Relaxed structures: I4/m Nb5Te4(100) on I4/mmm La2O2Te(103)

3 cells of Nb5Te4(100) on 3 of La2O2Te(103), with [01-1] along [3-3-1]; the film is strained by −0.1% and −2.9% in the plane and +1.9% along its normal. The learned potential PET-MAD placed the film on the substrate, for up to three pairs of terminations. DFT then relaxed up to 6 Å on each side of the interface, with the rest of the substrate held and the rest of the film rigid, and the same atoms of each slab alone.

The interface (42 La, 45 Nb, 42 O and 57 Te atoms), relaxed in r2SCAN+rVV10:
186
Lattice="-6.1695 -8.9872 0 6.1695 -8.9872 0 0 0 53.76" pbc="T T F"
O -2.055 -13.928 7.442
O 2.058 -13.928 7.442
O 0.001 -4.941 7.442
La -0.006 -13.069 8.142
Te -2.063 -10.045 8.108
Te 2.049 -10.045 8.108
La -4.116 -7.216 8.112
La -0.003 -7.216 8.112
La 4.11 -7.216 8.112
La -2.062 -4.082 8.142
La 2.051 -4.082 8.142
Te -0.007 -1.058 8.108
O -0.001 -15.304 8.857
O -2.057 -6.317 8.857
O 2.056 -6.317 8.857
O -4.112 -7.657 10.37
O 0.001 -7.657 10.37
O 4.114 -7.657 10.37
La -4.115 -9.977 10.976
La -0.002 -9.977 10.976
La 4.111 -9.977 10.976
Te -2.056 -12.877 11.052
Te 2.057 -12.877 11.052
Te 0 -3.889 11.052
La -0.001 -15.802 11.208
La -2.058 -6.815 11.208
La 2.055 -6.815 11.208
O -2.057 -9.073 11.833
O 2.056 -9.073 11.833
O 0 -0.086 11.833
O -4.113 -10.468 13.312
O 0 -10.468 13.312
O 4.113 -10.468 13.312
La 0 -12.749 13.987
La -2.057 -3.762 13.987
La 2.057 -3.762 13.987
La -2.056 -9.599 14.133
La 2.056 -9.599 14.133
Te -4.113 -6.681 14.06
Te 0 -6.681 14.06
Te 4.113 -6.681 14.06
La 0 -0.612 14.133
O -2.057 -11.88 14.808
O 2.057 -11.88 14.808
O 0 -2.893 14.808
O 0 -13.292 16.303
O -2.057 -4.305 16.303
O 2.057 -4.305 16.303
La 0 -15.573 16.978
La -2.057 -6.586 16.978
La 2.057 -6.586 16.978
La -2.057 -12.423 17.124
La 2.057 -12.423 17.124
Te -4.113 -9.504 17.051
Te 0 -9.504 17.051
Te 4.113 -9.504 17.051
La 0 -3.435 17.124
O -2.056 -14.704 17.799
O 2.057 -14.704 17.799
O 0 -5.716 17.799
O 0 -16.115 19.294
O -2.056 -7.128 19.294
O 2.056 -7.128 19.294
Te 0 -12.328 20.042
La -2.057 -9.409 19.969
La 2.057 -9.409 19.969
Te -2.056 -3.34 20.042
Te 2.057 -3.34 20.042
La 0 -0.422 19.969
La -4.113 -6.259 20.114
La 0 -6.259 20.114
La 4.113 -6.259 20.114
O -4.113 -8.54 20.789
O 0 -8.54 20.789
O 4.113 -8.54 20.789
O -2.054 -9.966 22.271
O 2.054 -9.964 22.274
O 0 -0.984 22.26
La -2.064 -12.244 22.924
La 2.054 -12.238 22.922
La 0.004 -3.246 22.935
Te -0.001 -15.144 23.034
La -4.115 -9.082 23.122
La 0 -9.079 23.125
La 4.114 -9.075 23.121
Te -2.059 -6.155 23.062
Te 2.052 -6.176 23.073
O 4.111 -11.392 23.75
O -4.111 -11.389 23.76
O -0.006 -11.391 23.753
O -2.076 -12.765 25.266
O 2.07 -12.739 25.271
O -0.009 -3.761 25.29
Te -0.014 -0.044 25.906
La -0.014 -11.866 26.025
La 4.107 -11.86 26.023
Te -2.009 -8.989 26.004
La -4.101 -6.008 25.961
La -0.019 -6.018 25.991
La 4.095 -6.008 26.015
La -4.11 -11.882 26.055
Te 2.066 -9.04 26.086
O 0.027 -14.128 26.575
O 2.012 -5.181 26.66
O -2.07 -5.14 26.723
Te -1.907 -12.849 29.105
Te 0.085 -15.936 29.151
Te -4.121 -9.987 29.151
Nb -1.662 -10.411 30.633
Nb -3.679 -7.516 30.63
Nb 0.453 -13.47 30.651
Nb -1.581 -14.834 31.177
Nb -3.622 -11.882 31.197
Nb -5.716 -8.876 31.212
Te 1.042 -10.809 31.703
Te -1.004 -7.812 31.725
Te -3.057 -4.846 31.713
Nb 0.784 -15.435 32.617
Nb -1.267 -12.426 32.62
Nb -3.331 -9.446 32.629
Te 4.518 -8.122 33.004
Te 2.472 -5.143 33.002
Te 0.414 -2.153 33.005
Nb 1.34 -12.816 33.73
Nb -0.719 -9.812 33.743
Nb -2.77 -6.843 33.753
Nb -1.326 -14.683 34.472
Nb -3.382 -11.707 34.474
Nb -5.444 -8.707 34.472
Te 3.372 -11.278 34.752
Te 1.317 -8.282 34.756
Te -0.74 -5.289 34.756
Te 1.283 -15.072 35.493
Te -0.768 -12.077 35.498
Te -2.831 -9.088 35.509
Nb 3.886 -8.679 35.752
Nb 1.829 -5.683 35.752
Nb -0.227 -2.687 35.752
Nb 1.299 -10.534 36.506
Nb -0.758 -7.538 36.506
Nb -2.814 -4.542 36.506
Te 4.231 -6.204 37.12
Te 2.175 -3.208 37.12
Te 0.118 -0.212 37.12
Nb 3.883 -10.911 37.746
Nb 1.826 -7.916 37.746
Nb -0.23 -4.92 37.746
Te 1.475 -12.606 38.378
Te -0.582 -9.61 38.378
Te -2.638 -6.614 38.378
Nb 4.405 -8.283 38.991
Nb 2.349 -5.287 38.991
Nb 0.292 -2.291 38.991
Nb 1.825 -10.133 39.744
Nb -0.232 -7.137 39.744
Nb -2.288 -4.141 39.744
Te 0.306 -15.769 40.038
Te -1.751 -12.774 40.038
Te -3.808 -9.778 40.038
Te 4.373 -10.553 40.747
Te 2.316 -7.557 40.747
Te 0.26 -4.561 40.747
Nb 0.855 -13.149 41.021
Nb -1.201 -10.154 41.021
Nb -3.258 -7.158 41.021
Nb -1.803 -15.017 41.768
Nb -3.86 -12.021 41.768
Nb -5.917 -9.026 41.768
Te 1.162 -10.72 42.505
Te -0.895 -7.724 42.505
Te -2.951 -4.728 42.505
Nb 0.805 -15.411 42.856
Nb -1.252 -12.415 42.856
Nb -3.308 -9.419 42.856
Te 4.667 -8.022 43.786
Te 2.61 -5.026 43.786
Te 0.553 -2.03 43.786
Nb 1.125 -12.965 44.315
Nb -0.932 -9.97 44.315
Nb -2.988 -6.974 44.315
Nb -0.905 -14.383 44.873
Nb -2.962 -11.387 44.873
Nb -5.018 -8.391 44.873
Te 1.487 -14.935 46.442
Te -0.569 -11.939 46.442
Te -2.626 -8.943 46.442

The strained slab of I4/m Nb5Te4(100) alone (45 Nb and 36 Te atoms), relaxed in r2SCAN+rVV10:
81
Lattice="-6.1695 -8.9872 0 6.1695 -8.9872 0 0 0 30.72" pbc="T T F"
Te 0.11 -15.843 6.718
Te -1.945 -12.844 6.712
Te -4.008 -9.853 6.696
Nb 0.41 -13.424 8.263
Nb -1.656 -10.415 8.258
Nb -3.697 -7.443 8.258
Nb -1.589 -14.807 8.782
Nb -3.65 -11.808 8.778
Nb -5.696 -8.83 8.779
Te 1.021 -10.783 9.362
Te -1.024 -7.784 9.365
Te -3.087 -4.796 9.361
Nb 0.763 -15.409 10.242
Nb -1.305 -12.394 10.245
Nb -3.354 -9.406 10.248
Te 4.506 -8.099 10.599
Te 2.449 -5.099 10.601
Te 0.391 -2.108 10.605
Nb 1.312 -12.791 11.375
Nb -0.747 -9.784 11.382
Nb -2.797 -6.801 11.38
Nb -1.358 -14.668 12.082
Nb -3.417 -11.67 12.086
Nb -5.472 -8.675 12.085
Te 3.35 -11.247 12.372
Te 1.297 -8.249 12.373
Te -0.761 -5.254 12.373
Te 1.253 -15.046 13.127
Te -0.803 -12.052 13.126
Te -2.861 -9.056 13.133
Nb 3.862 -8.648 13.368
Nb 1.805 -5.653 13.368
Nb -0.251 -2.657 13.368
Nb 1.274 -10.503 14.122
Nb -0.782 -7.508 14.122
Nb -2.839 -4.512 14.122
Te 4.207 -6.173 14.736
Te 2.151 -3.178 14.736
Te 0.094 -0.182 14.736
Nb 3.858 -10.881 15.362
Nb 1.802 -7.885 15.362
Nb -0.255 -4.889 15.362
Te 1.451 -12.575 15.994
Te -0.606 -9.58 15.994
Te -2.662 -6.584 15.994
Nb 4.381 -8.252 16.607
Nb 2.325 -5.257 16.607
Nb 0.268 -2.261 16.607
Nb 1.801 -10.102 17.36
Nb -0.256 -7.107 17.36
Nb -2.312 -4.111 17.36
Te 0.281 -15.739 17.654
Te -1.775 -12.743 17.654
Te -3.832 -9.748 17.654
Te 4.348 -10.523 18.363
Te 2.292 -7.527 18.363
Te 0.235 -4.531 18.363
Nb 0.831 -13.119 18.637
Nb -1.226 -10.123 18.637
Nb -3.282 -7.128 18.637
Nb -1.828 -14.987 19.384
Nb -3.884 -11.991 19.384
Nb -5.941 -8.995 19.384
Te 1.138 -10.689 20.121
Te -0.919 -7.693 20.121
Te -2.975 -4.698 20.121
Nb 0.78 -15.38 20.472
Nb -1.276 -12.384 20.472
Nb -3.333 -9.389 20.472
Te 4.642 -7.991 21.402
Te 2.586 -4.995 21.402
Te 0.529 -2 21.402
Nb 1.101 -12.935 21.931
Nb -0.956 -9.939 21.931
Nb -3.012 -6.944 21.931
Nb -0.929 -14.352 22.489
Nb -2.986 -11.357 22.489
Nb -5.042 -8.361 22.489
Te 1.463 -14.904 24.058
Te -0.593 -11.909 24.058
Te -2.65 -8.913 24.058
